Relaxed structures from a DFT study of an O vacancy near the interface of amorphous HfO2 on amorphous InGaZn4O7

They can include metastable forms and reference structures, such as a clean host or a free molecule. Learned potentials proposed many of the starting structures, and made any amorphous part.

A reaction's end (Ga11HHf40In11O156Zn44, charge +1), relaxed in r2SCAN:
263
Lattice="11 0 0 0 11 0 0 0 26.5684" pbc="T T T"
O 4.487 8.632 0.091
O 3.013 6.495 0.628
O 10.926 7.151 0.599
In 1.468 2.594 0.838
O 6.971 9.049 0.894
Zn 7.364 7.143 1.139
O 1.845 10.046 1.181
O 6.212 5.579 1.282
Zn 5.931 1.812 1.441
Zn 2.944 8.444 1.385
Zn 10.939 10.772 1.382
O 1.378 4.562 1.464
O 5.193 10.979 1.514
In 8.273 10.571 1.727
Zn 4.447 5.974 1.941
O 10.867 1.769 2.039
Zn 3.338 0.112 2.098
Zn 10.256 7.812 2.314
O 7.69 1.543 2.397
O 2.614 1.879 2.453
O 5.29 3.347 2.457
Zn 5.661 9.191 2.458
O 8.873 4.178 2.687
Zn 6.896 4.352 2.69
Ga 9.25 2.406 2.8
O 8.454 7.276 2.789
O 4.309 7.864 2.763
Zn 1.504 5.19 3.256
O 3.472 5.494 3.62
O 7.06 9.97 3.615
Zn 0.962 1.895 3.725
In 3.729 3.232 3.736
O 0.129 6.476 3.703
O 10.35 9.097 3.962
O 3.956 10.604 3.952
In 8.995 5.712 4.161
Zn 5.776 0.254 4.346
O 9.932 1.867 4.519
O 1.734 3.554 4.454
Ga 3.742 7.169 4.464
Zn 8.225 8.729 4.518
O 7.026 4.9 4.611
O 2.24 8.35 4.557
Zn 10.137 10.918 4.648
Ga 0.477 7.892 4.856
O 5.028 2.079 4.997
O 1.266 0.313 5.069
Ga 2.743 10.06 5.159
Zn 6.362 3.37 5.493
O 8.259 7.198 5.688
O 5.073 7.428 5.674
O 9.997 4.941 5.882
Zn 0.992 4.661 5.96
Zn 9.537 3.041 6.114
Zn 6.5 6.149 6.116
O 8.896 10.386 6.07
O 2.247 6.038 6.417
O 6.002 10.868 6.355
Ga 1.168 1.336 6.637
O 0.078 7.918 6.631
Zn 4.658 1.31 6.744
O 7.745 2.419 6.733
Zn 5.359 9.016 6.747
Ga 7.683 0.498 6.911
O 0.42 2.966 6.939
O 5.334 4.514 6.887
O 3.334 9.565 6.86
In 9.447 6.559 7.347
O 2.841 1.165 7.399
Zn 10.168 9.561 7.357
Zn 3.67 5.261 7.472
O 0.124 0.258 7.713
Zn 1.906 7.546 7.678
O 7.614 5.52 7.976
O 6.343 8.343 8.337
In 6.57 3.648 8.424
Ga 2.671 10.453 8.449
O 5.229 2.011 8.489
O 7.714 0.26 8.726
Zn 0.645 3.88 8.727
O 10.692 5.57 8.744
O 9.398 8.389 8.758
O 2.601 4.126 8.916
O 3.512 6.878 8.878
O 1.502 9.059 8.868
Zn 3.318 2.34 9.204
Ga 0.246 0.919 9.44
Zn 4.63 8.36 9.438
Zn 5.76 0.536 9.597
In 6.725 6.456 9.607
O 4.207 10.254 9.583
O 2.047 0.758 9.828
O 10.678 2.587 9.819
In 7.709 9.341 9.794
O 5.359 4.876 10.045
In 10.951 8.942 10.31
Zn 8.289 1.347 10.405
O 7.378 3.106 10.402
O 10.108 10.877 10.386
In 3.308 5.486 10.459
Ga 10.28 5.915 10.477
O 8.426 6.119 10.88
O 6.055 7.999 10.851
O 4.076 2.088 11.042
O 0.538 7.111 11.083
O 6.912 10.986 11.082
Zn 5.587 3.329 11.367
O 8.936 8.87 11.505
In 3.334 10.981 11.516
Zn 8.416 4.261 11.626
O 10.417 4.547 11.731
Zn 10.779 2.624 11.777
O 1.591 9.793 11.933
O 2.285 4.587 12.086
O 3.719 6.873 12.12
Zn 2.076 7.95 12.161
Zn 9.411 10.629 12.245
O 9.088 1.602 12.284
Zn 2.754 2.664 12.403
Zn 8.288 7.386 12.538
Ga 5.173 7.949 12.554
O 4.707 9.734 12.583
Zn 6.378 10.776 12.926
O 1.022 1.819 12.992
Zn 0.584 5.45 13.057
O 5.149 4.006 13.163
O 6.537 7.038 13.427
O 3.717 0.941 13.463
O 8.18 4.111 13.559
Zn 3.499 5.136 13.599
Zn 1.05 10.868 13.682
O 6.539 1.611 13.77
Ga 8.266 2.276 13.841
O 1.389 7.13 13.774
O 9.543 6.677 13.869
O 10.208 9.992 13.886
Zn 6.476 5.092 13.972
Zn 10.742 8.137 14.295
O 7.138 9.601 14.299
O 2.965 3.216 14.404
O 10.946 4.282 14.637
Zn 4.084 10.273 14.602
Hf 4.813 2.233 14.675
O 4.511 8.237 14.756
O 2.18 9.76 14.9
Hf 1.146 2.704 14.986
O 9.296 1.529 15.17
Hf 9.28 5.264 15.31
O 3.117 5.775 15.425
Hf 2.576 7.731 15.41
Hf 8.726 10.341 15.369
Hf 6.493 7.852 15.539
O 7.258 5.904 15.607
O 0.963 0.895 15.67
O 4.768 0.695 16.034
O 5.126 3.777 16.029
O 0.632 7.981 16.135
O 8.455 8.353 16.11
O 8.202 3.775 16.228
O 7.527 0.47 16.564
O 10.218 10.021 16.644
O 1.869 3.304 16.818
Hf 1.294 10.274 16.865
O 5.376 6.562 17.029
Hf 3.414 4.632 17.082
O 9.814 6.025 17.101
O 5.867 9.092 17.062
Hf 8.74 2.081 17.195
O 2.879 8.748 17.206
Hf 6.611 4.722 17.363
Hf 10.083 8.031 17.43
Hf 5.83 0.057 17.683
O 10.277 3.516 18.04
O 1.945 0.633 18.168
Hf 4.448 7.91 18.21
O 10.153 1.044 18.293
O 7.249 2.844 18.319
O 2.988 6.194 18.318
Hf 0.927 2.286 18.498
O 4.901 4.265 18.489
O 0.333 9.363 18.628
O 7.7 5.828 18.744
O 8.76 8.652 18.913
O 7.482 0.239 19.028
O 4.643 9.883 19.001
Hf 9.596 5.105 19.147
O 5.108 1.47 19.233
O 2.327 3.768 19.23
O 0.32 6.791 19.288
Hf 9.376 10.598 19.517
O 5.635 7.412 19.849
Hf 4.211 3.217 20.06
Hf 1.877 5.637 20.067
Hf 7.213 1.964 20.294
O 8.661 3.619 20.348
Hf 7.669 7.644 20.254
Hf 1.104 8.732 20.331
O 0.609 2.015 20.51
O 2.81 7.536 20.578
Hf 4.362 10.954 20.62
O 10.957 4.66 20.734
O 8.986 1.083 20.851
O 9.015 6.393 20.899
O 2.422 10.205 20.987
O 10.929 10.349 20.99
O 5.924 3.421 21.081
O 3.338 1.669 21.174
O 3.562 4.913 21.243
O 8.392 9.508 21.288
O 6.168 0.525 21.463
Hf 9.982 2.729 21.567
Hf 4.699 7.386 21.683
Hf 1.581 0.844 21.896
O 4.816 9.423 21.902
O 0.083 7.923 21.952
O 6.777 7.946 22.16
O 1.457 5.878 22.34
Hf 10.264 5.854 22.39
O 7.873 2.543 22.66
O 5.705 5.888 22.682
Hf 9.9 9.931 22.717
Hf 6.663 10.027 22.725
O 1.729 3.025 22.895
Hf 6.537 4.052 22.941
O 10.79 1.146 22.953
Hf 2.9 4.513 23.149
O 10.327 3.934 23.202
O 8.307 5.515 23.386
O 3.581 7.553 23.402
Hf 1.545 7.667 23.511
O 4.638 3.411 23.589
O 8.354 10.901 23.608
O 0.794 9.626 23.652
O 8.984 8.315 23.769
O 2.357 0.728 23.854
Hf 7.09 7.043 24.059
O 5.78 0.549 24.254
Hf 0.503 2.431 24.53
O 10.989 6.634 24.454
O 6.202 8.897 24.517
Hf 7.732 1.532 24.684
Hf 4.063 1.817 24.846
O 2.5 5.703 24.789
O 7.206 3.615 24.947
Zn 9.164 4.166 24.879
O 9.536 2.113 25.138
O 5.618 6.115 25.234
O 2.049 8.317 25.411
Hf 1.821 10.403 25.416
O 2.433 2.925 25.496
Hf 3.957 7.184 25.45
Hf 9.829 7.875 25.546
O 0.051 4.138 25.74
H 9.884 10.599 25.707
O 3.72 0.025 25.847
O 8.196 6.894 25.896
O 10.401 9.818 25.957
O 0.785 1.004 26.104
Hf 5.7 10.213 26.102
O 5.17 2.555 26.318
Zn 5.939 4.385 26.278
O 7.395 0.431 26.361
Hf 1.161 5.707 26.413

A reaction's end (Ga11HHf40In11O156Zn44, charge +1), relaxed in r2SCAN:
263
Lattice="11 0 0 0 11 0 0 0 26.5684" pbc="T T T"
O 4.445 8.543 0.098
O 0.025 7.132 0.467
O 2.969 6.434 0.618
O 9.785 9.508 0.689
In 1.338 2.444 0.944
O 6.834 8.934 0.886
Zn 7.358 7.051 1.069
O 1.944 9.964 1.13
O 6.192 5.503 1.264
Zn 5.92 1.747 1.392
O 1.276 4.433 1.49
Zn 3.001 8.338 1.487
O 5.229 10.912 1.516
In 8.058 10.464 1.581
Zn 0.187 10.378 1.879
Zn 4.465 5.948 1.978
Zn 3.408 0.083 2.138
O 10.836 1.41 2.098
Zn 10.148 7.73 2.112
O 7.795 1.393 2.298
O 2.593 1.799 2.488
O 5.361 3.226 2.466
Zn 5.625 9.083 2.537
O 8.909 4.078 2.665
Zn 6.924 4.307 2.679
O 8.43 7.196 2.707
Ga 9.273 2.311 2.841
O 4.303 7.757 2.842
Zn 1.475 5.173 3.243
O 3.464 5.398 3.58
O 0.117 6.546 3.564
O 10.593 9.373 3.562
O 7.073 9.947 3.583
In 3.753 3.195 3.731
Zn 0.981 1.849 3.807
O 4.007 10.565 3.964
In 9.019 5.71 4.11
Zn 5.803 0.269 4.349
O 1.728 3.54 4.425
O 2.261 8.363 4.469
O 9.964 1.876 4.56
O 7.072 4.876 4.58
Ga 3.637 6.998 4.628
Ga 0.462 8.023 4.632
Zn 8 8.814 4.774
Zn 10.179 10.928 4.751
O 5.064 2.061 4.997
O 1.286 0.28 5.115
Ga 2.775 10.028 5.161
Zn 6.415 3.351 5.49
O 8.281 7.193 5.65
O 5.117 7.394 5.646
O 10.079 4.991 5.829
Zn 1.08 4.712 5.918
O 8.893 10.287 6.041
Zn 9.595 3.099 6.14
Zn 6.53 6.107 6.112
O 2.445 6.123 6.205
O 6.042 10.838 6.345
O 0.105 7.985 6.43
Ga 1.201 1.371 6.659
O 7.805 2.405 6.722
Zn 5.377 8.979 6.722
Zn 4.71 1.32 6.754
Ga 7.73 0.489 6.899
O 0.503 3.037 6.929
O 5.366 4.487 6.869
O 3.322 9.45 6.863
In 9.509 6.586 7.301
O 2.88 1.099 7.372
Zn 10.325 9.574 7.369
Zn 3.723 5.282 7.474
Zn 2.031 7.69 7.489
O 0.01 0.397 7.685
O 7.668 5.515 7.923
O 6.385 8.328 8.303
In 6.62 3.632 8.407
Ga 2.701 10.455 8.445
O 5.243 2.005 8.51
O 7.744 0.259 8.716
Zn 0.668 3.893 8.73
O 10.711 5.577 8.731
O 9.45 8.392 8.706
O 1.4 9.139 8.732
O 3.477 6.91 8.823
O 2.634 4.148 8.864
Zn 3.338 2.359 9.203
Ga 0.255 0.944 9.444
Zn 4.669 8.339 9.382
Zn 5.808 0.499 9.56
In 6.769 6.434 9.564
O 4.23 10.236 9.568
In 7.746 9.329 9.749
O 2.067 0.768 9.802
O 10.758 2.62 9.892
O 5.352 4.902 10.018
In 10.947 8.932 10.279
Zn 8.295 1.379 10.401
O 7.388 3.132 10.422
In 3.293 5.502 10.422
O 10.136 10.882 10.394
Ga 10.306 5.901 10.47
O 6.093 7.997 10.807
O 8.448 6.12 10.879
O 4.033 2.14 11.071
O 0.576 7.112 11.053
O 6.955 10.988 11.082
Zn 5.577 3.366 11.339
In 3.394 0.026 11.488
O 8.949 8.854 11.483
Zn 8.43 4.276 11.653
Zn 10.817 2.643 11.847
O 10.432 4.574 11.78
O 1.65 9.827 11.904
O 2.279 4.613 12.105
O 3.738 6.888 12.101
Zn 2.107 7.97 12.091
Zn 9.348 10.635 12.208
O 9.11 1.633 12.287
Zn 2.747 2.694 12.478
Zn 8.269 7.377 12.518
Ga 5.201 7.979 12.462
O 4.718 9.75 12.569
Zn 6.378 10.793 12.918
Zn 0.612 5.523 13.062
O 1.003 1.828 13.181
O 5.162 4.031 13.152
O 6.489 7.074 13.448
O 3.746 0.977 13.476
Zn 3.551 5.215 13.533
Zn 1.038 10.834 13.542
O 8.196 4.146 13.606
O 1.367 7.273 13.734
O 6.558 1.621 13.777
Ga 8.275 2.302 13.831
O 9.515 6.718 13.885
O 10.194 10.049 13.857
Zn 6.472 5.106 14.026
Zn 10.695 8.193 14.286
O 7.131 9.63 14.313
O 2.995 3.258 14.475
Zn 4.053 10.36 14.642
Hf 4.848 2.274 14.676
O 10.999 4.382 14.702
O 4.457 8.4 14.842
O 2.064 10.016 15.027
Hf 1.161 2.816 15.095
O 9.28 1.548 15.174
Hf 9.282 5.32 15.34
O 3.134 5.933 15.318
Hf 2.517 7.864 15.381
Hf 8.724 10.39 15.364
Hf 6.471 7.911 15.524
O 7.266 5.968 15.646
O 5.23 3.866 15.961
O 4.78 0.769 16.072
O 0.592 7.947 16.123
O 8.438 8.408 16.121
O 0.817 1.311 16.311
O 8.237 3.823 16.273
O 7.544 0.473 16.608
O 10.252 10.062 16.597
O 1.959 3.542 16.88
Hf 3.528 4.809 16.956
O 5.29 6.536 17.012
Hf 1.278 10.388 17.012
O 5.86 9.088 17.093
Hf 8.775 2.095 17.203
O 9.789 6.065 17.159
O 2.816 8.795 17.238
Hf 6.633 4.724 17.38
Hf 10.051 8.084 17.41
Hf 5.831 0.061 17.708
O 10.276 3.527 18.073
Hf 4.405 7.929 18.204
O 7.243 2.818 18.312
O 2.959 6.198 18.316
O 2.029 0.587 18.431
O 10.098 1.035 18.372
Hf 0.969 2.285 18.386
O 4.889 4.247 18.451
O 0.279 9.396 18.654
O 7.672 5.843 18.793
O 8.734 8.65 18.922
O 4.619 9.879 19.013
O 7.428 0.195 19.076
O 5.087 1.462 19.244
Hf 9.574 5.104 19.173
O 2.253 3.711 19.367
O 0.321 6.837 19.386
Hf 9.335 10.59 19.57
O 5.603 7.396 19.817
Hf 4.173 3.203 20.013
Hf 1.863 5.627 20.042
Hf 7.638 7.62 20.24
Hf 7.151 1.942 20.296
Hf 1.084 8.721 20.346
O 8.588 3.624 20.358
O 0.546 2.023 20.484
O 2.785 7.546 20.561
Hf 4.308 10.923 20.636
O 10.89 4.646 20.748
O 8.916 1.068 20.888
O 9.018 6.425 20.945
O 5.855 3.368 21.112
O 2.379 10.187 21.057
O 10.9 10.347 21.055
O 3.332 1.663 21.197
O 3.593 4.993 21.189
O 8.362 9.485 21.313
O 6.112 0.47 21.461
Hf 9.932 2.708 21.524
Hf 4.686 7.322 21.657
Hf 1.544 0.883 21.818
O 4.723 9.365 21.939
O 6.733 7.928 22.135
O 0.133 8.059 22.079
O 1.378 5.837 22.329
Hf 10.211 5.793 22.435
O 5.775 5.844 22.621
O 7.831 2.506 22.678
Hf 6.596 9.972 22.709
Hf 9.825 9.911 22.773
O 10.784 1.139 22.948
O 1.852 3.037 23.02
Hf 6.513 4.025 22.957
Hf 2.975 4.627 23.099
O 10.333 3.865 23.197
O 3.52 7.105 23.322
O 8.315 5.438 23.422
Hf 1.462 7.54 23.542
O 8.266 10.871 23.599
O 4.608 3.45 23.653
O 2.252 0.511 23.83
O 8.871 8.29 23.777
Hf 7.14 7.035 24.062
O 5.684 0.53 24.232
O 0.15 9.435 24.415
Hf 0.452 2.45 24.474
O 10.939 6.616 24.468
O 6.1 8.835 24.493
Hf 7.672 1.498 24.656
Hf 4.017 1.792 24.816
Zn 9.105 4.144 24.916
O 2.427 5.581 24.855
O 7.169 3.567 24.968
O 9.475 2.058 25.136
O 2.344 8.441 25.129
O 5.648 6.068 25.213
Hf 3.954 7.072 25.458
Hf 1.892 10.35 25.476
O 2.261 2.592 25.644
Hf 9.856 8.116 25.611
O 10.954 4.059 25.75
O 3.724 0.037 25.898
O 8.264 6.953 25.871
O 0.468 0.817 26.03
H 10.506 0.696 26.117
Hf 5.615 10.125 26.078
O 7.301 0.363 26.315
O 5.088 2.526 26.286
Zn 5.9 4.332 26.279
Hf 1.101 5.574 26.438

A reaction's end (Ga11HHf40In11O156Zn44, charge +1), relaxed in r2SCAN:
263
Lattice="11 0 0 0 11 0 0 0 26.5684" pbc="T T T"
O 4.359 8.594 0.023
O 10.994 7.008 0.548
O 2.985 6.371 0.618
O 9.767 9.445 0.738
In 1.503 2.416 0.896
O 6.776 8.908 0.899
Zn 7.39 7.055 1.095
O 1.929 9.953 1.155
O 6.217 5.512 1.271
Zn 0.098 10.752 1.277
Zn 5.902 1.754 1.437
O 1.322 4.386 1.477
Zn 2.949 8.315 1.484
O 5.243 10.919 1.523
In 8.001 10.446 1.604
Zn 4.476 5.921 1.988
O 10.873 1.53 2.072
Zn 3.402 0.015 2.161
Zn 10.193 7.819 2.211
O 7.808 1.407 2.261
O 5.335 3.268 2.442
O 2.649 1.767 2.497
O 8.906 4.091 2.648
Zn 5.606 9.054 2.595
Zn 6.926 4.307 2.686
O 8.444 7.208 2.733
Ga 9.284 2.329 2.814
O 4.262 7.739 2.816
Zn 1.476 5.133 3.238
O 3.463 5.376 3.583
O 0.132 6.493 3.601
O 7.091 9.918 3.576
Zn 0.992 1.823 3.778
In 3.767 3.181 3.759
O 10.322 9.172 3.818
O 4.034 10.496 3.974
In 9.039 5.682 4.115
Zn 5.827 0.221 4.375
O 1.735 3.505 4.425
O 9.961 1.856 4.531
O 2.221 8.335 4.476
O 7.082 4.856 4.581
Ga 3.602 6.968 4.643
Zn 8.264 8.751 4.582
Ga 0.439 7.94 4.734
Zn 10.193 10.916 4.724
O 5.091 2.032 4.984
O 1.294 0.256 5.091
Ga 2.771 9.989 5.162
Zn 6.431 3.334 5.5
O 8.311 7.168 5.646
O 5.102 7.374 5.625
O 10.089 4.949 5.84
Zn 1.084 4.673 5.92
Zn 9.602 3.059 6.131
Zn 6.546 6.117 6.083
O 8.916 10.302 6.061
O 2.447 6.091 6.198
O 6.041 10.823 6.362
O 0.142 7.92 6.54
Ga 1.213 1.332 6.646
O 7.811 2.385 6.726
Zn 5.401 8.954 6.694
Zn 4.72 1.307 6.752
Ga 7.736 0.466 6.902
O 0.505 2.991 6.929
O 5.38 4.477 6.86
O 3.316 9.423 6.866
In 9.507 6.548 7.312
O 2.893 1.078 7.361
Zn 10.275 9.549 7.362
Zn 3.734 5.262 7.465
Zn 2.03 7.663 7.53
O 0.071 0.329 7.699
O 7.675 5.495 7.93
O 6.388 8.309 8.294
In 6.63 3.621 8.403
Ga 2.71 10.439 8.447
O 5.248 2 8.509
O 7.749 0.249 8.723
Zn 0.673 3.869 8.723
O 10.72 5.555 8.742
O 9.441 8.375 8.728
O 3.494 6.886 8.814
O 1.463 9.101 8.815
O 2.637 4.135 8.858
Zn 3.348 2.35 9.2
Ga 0.275 0.924 9.446
Zn 4.669 8.335 9.358
Zn 5.818 0.495 9.557
In 6.768 6.427 9.555
O 4.248 10.232 9.567
O 2.088 0.769 9.804
In 7.74 9.32 9.756
O 10.758 2.598 9.885
O 5.359 4.894 10.023
In 10.943 8.92 10.279
Zn 8.309 1.372 10.395
O 7.394 3.122 10.424
In 3.301 5.489 10.417
O 10.15 10.876 10.404
Ga 10.304 5.89 10.472
O 6.096 7.997 10.797
O 8.446 6.116 10.88
O 4.041 2.143 11.074
O 0.559 7.103 11.083
O 6.961 10.989 11.088
Zn 5.585 3.361 11.34
In 3.404 0.023 11.482
O 8.947 8.858 11.494
Zn 8.431 4.269 11.647
Zn 10.82 2.634 11.838
O 10.431 4.562 11.781
O 1.664 9.832 11.922
O 2.281 4.615 12.103
O 3.741 6.888 12.101
Zn 2.11 7.971 12.087
Zn 9.351 10.636 12.21
O 9.114 1.633 12.29
Ga 5.204 7.981 12.444
Zn 2.749 2.695 12.471
Zn 8.271 7.373 12.511
O 4.723 9.751 12.576
Zn 6.382 10.802 12.918
Zn 0.618 5.531 13.047
O 1.006 1.829 13.181
O 5.167 4.037 13.158
O 6.489 7.087 13.445
O 3.753 0.985 13.477
Zn 3.552 5.222 13.531
Zn 1.048 10.837 13.541
O 8.201 4.156 13.607
O 1.374 7.278 13.742
O 6.563 1.63 13.781
Ga 8.279 2.31 13.826
O 9.517 6.727 13.884
O 10.2 10.059 13.867
Zn 6.479 5.121 14.015
Zn 10.7 8.2 14.276
O 7.129 9.646 14.323
O 2.995 3.268 14.47
Zn 4.058 10.368 14.635
Hf 4.85 2.288 14.67
O 0.005 4.39 14.7
O 4.458 8.411 14.86
O 2.071 10.029 15.037
Hf 1.16 2.819 15.085
O 9.285 1.565 15.174
Hf 9.287 5.326 15.328
O 3.14 5.943 15.324
Hf 2.522 7.875 15.384
Hf 8.727 10.406 15.361
Hf 6.475 7.925 15.517
O 7.269 5.981 15.639
O 5.226 3.873 15.972
O 4.782 0.781 16.07
O 0.59 7.984 16.125
O 8.443 8.421 16.116
O 0.814 1.32 16.316
O 8.236 3.839 16.272
O 7.548 0.493 16.608
O 10.236 10.088 16.621
O 1.962 3.546 16.869
Hf 3.527 4.814 16.954
O 5.304 6.55 17.017
Hf 1.275 10.389 17.008
O 5.875 9.1 17.094
Hf 8.777 2.115 17.199
O 9.794 6.077 17.153
O 2.818 8.794 17.249
Hf 6.636 4.746 17.374
Hf 10.043 8.096 17.405
Hf 5.834 0.077 17.692
O 10.285 3.545 18.065
Hf 4.42 7.942 18.204
O 7.25 2.841 18.317
O 2.966 6.208 18.323
O 2.032 0.587 18.428
O 10.093 1.059 18.38
Hf 0.974 2.29 18.372
O 4.896 4.279 18.454
O 0.278 9.391 18.65
O 7.68 5.858 18.801
O 8.725 8.654 18.93
O 4.625 9.894 18.997
O 7.427 0.221 19.077
O 5.08 1.486 19.224
Hf 9.593 5.126 19.16
O 2.263 3.722 19.345
O 0.317 6.837 19.388
Hf 9.324 10.601 19.546
O 5.591 7.407 19.847
Hf 4.175 3.224 19.997
Hf 1.867 5.637 20.034
Hf 7.163 1.968 20.296
Hf 7.637 7.617 20.254
Hf 1.086 8.737 20.346
O 8.614 3.628 20.359
O 0.559 2.027 20.473
O 2.779 7.545 20.578
Hf 4.306 10.953 20.603
O 10.917 4.64 20.733
O 8.92 1.063 20.908
O 9.029 6.427 20.943
O 2.393 10.206 21.047
O 10.922 10.397 20.998
O 5.868 3.425 21.074
O 3.346 1.694 21.196
O 3.54 4.958 21.243
O 8.37 9.502 21.331
O 6.101 0.517 21.443
Hf 9.952 2.71 21.505
Hf 4.651 7.349 21.685
Hf 1.571 0.912 21.818
O 4.759 9.395 21.886
O 0.101 8.132 22.076
O 6.738 7.911 22.165
O 1.368 5.87 22.34
Hf 10.216 5.755 22.423
O 7.779 2.514 22.67
O 5.68 5.867 22.708
Hf 6.593 10.002 22.656
Hf 9.899 10.062 22.727
Hf 6.466 4.027 22.938
O 10.77 1.071 22.957
O 1.714 2.938 22.964
Hf 2.841 4.497 23.104
O 10.269 3.858 23.177
O 8.292 5.526 23.411
O 3.495 7.414 23.386
O 4.567 3.428 23.603
Hf 1.424 7.587 23.56
O 8.259 10.904 23.588
O 2.285 0.481 23.816
O 8.785 8.486 23.919
Hf 7.034 6.992 24.104
O 5.687 0.53 24.213
H 8.246 9.195 24.33
O 10.848 6.627 24.415
O 0.136 9.45 24.377
O 6.201 8.893 24.497
Hf 0.413 2.317 24.573
Hf 7.646 1.516 24.675
Hf 4.045 1.787 24.814
O 2.401 5.608 24.779
O 7.168 3.615 24.943
Zn 9.115 4.147 24.884
O 9.456 2.066 25.128
O 5.605 6.099 25.27
O 2.073 8.291 25.35
O 2.338 2.745 25.547
Hf 3.878 7.08 25.462
Hf 1.914 10.337 25.486
O 10.974 4.045 25.701
Hf 9.955 8.046 25.715
O 3.727 0.078 25.919
O 8.286 6.992 25.873
O 0.677 0.812 26.115
Hf 5.607 10.136 26.091
O 7.327 0.31 26.289
O 5.162 2.506 26.265
Zn 5.926 4.332 26.312
Hf 1.127 5.52 26.442
